Relaxed crystal structures

Rb2ZrO3 (Pnma), relaxed in r2SCAN:
{"group": "Pnma", "cell": {"a": 5.901, "b": 10.784, "c": 7.377}, "sites": [["Rb", "8d", 0.2427, 0.087, 0.1082], ["Zr", "4c", 0.2615, 0.25, 0.6626], ["O", "4c", 0.2881, 0.25, 0.4045], ["O", "8d", 0.0064, 0.1256, 0.7419]]}

Rb2ZrO3 (Cmc21), relaxed in r2SCAN:
{"group": "Cmc2_1", "cell": {"a": 10.773, "b": 7.393, "c": 5.896}, "sites": [["Rb", "8b", 0.1629, 0.6423, 0.243], ["Zr", "4a", 0, 0.0876, 0.2533], ["O", "4a", 0, 0.3456, 0.2699], ["O", "8b", 0.1245, 0.0051, -0.0002]]}

Rb2ZrO3 (Cmce), relaxed in r2SCAN:
{"group": "Cmce", "cell": {"a": 6.333, "b": 12.355, "c": 13.573}, "sites": [["Rb", "8f", 0, 0.9458, 0.1339], ["Rb", "8f", 0, 0.6239, 0.0762], ["Zr", "8f", 0, 0.7527, 0.3356], ["O", "8e", 0.25, 0.7151, 0.25], ["O", "8f", 0, 0.9045, 0.3659], ["O", "8f", 0, 0.663, 0.4509]]}

Rb2ZrO3 (C2/m), relaxed in r2SCAN:
{"group": "C2/m", "cell": {"a": 6, "b": 10.371, "c": 6.879, "beta": 107.37}, "sites": [["Rb", "2b", 0, 0.5, 0], ["Rb", "2c", 0, 0, 0.5], ["Rb", "4h", 0, 0.3438, 0.5], ["Zr", "4g", 0, 0.1668, 0], ["O", "4i", 0.1515, 0, 0.1777], ["O", "8j", 0.2689, 0.2943, 0.1807]]}

Rb2ZrO3 (Cmcm), relaxed in r2SCAN:
{"group": "Cmcm", "cell": {"a": 5.883, "b": 14.663, "c": 5.886}, "sites": [["Rb", "4c", 0, 0.883, 0.25], ["Rb", "4c", 0, 0.6032, 0.25], ["Zr", "4c", 0, 0.2778, 0.25], ["O", "4c", 0, 0.4076, 0.25], ["O", "8d", 0.25, 0.25, 0]]}

Rb2ZrO3 (Cmcm), relaxed in r2SCAN:
{"group": "Cmcm", "cell": {"a": 10.765, "b": 7.399, "c": 5.895}, "sites": [["Rb", "8g", 0.163, 0.6425, 0.25], ["Zr", "4c", 0, 0.0876, 0.25], ["O", "4c", 0, 0.3457, 0.25], ["O", "8e", 0.1246, 0, 0]]}

Rb2ZrO3 (P63/mcm), relaxed in r2SCAN:
{"group": "P6_3/mcm", "cell": {"a": 5.992, "c": 13.022}, "sites": [["Rb", "2b", 0, 0, 0], ["Rb", "6g", 0.6865, 0, 0.25], ["Zr", "4d", "1/3", "2/3", 0], ["O", "12k", 0.413, 0, 0.0909]]}

K2ZrO3 (P63/mcm), relaxed in r2SCAN:
{"group": "P6_3/mcm", "cell": {"a": 5.867, "c": 12.335}, "sites": [["K", "2b", 0, 0, 0], ["K", "6g", 0.6885, 0, 0.25], ["Zr", "4d", "1/3", "2/3", 0], ["O", "12k", 0.3976, 0, 0.0951]]}
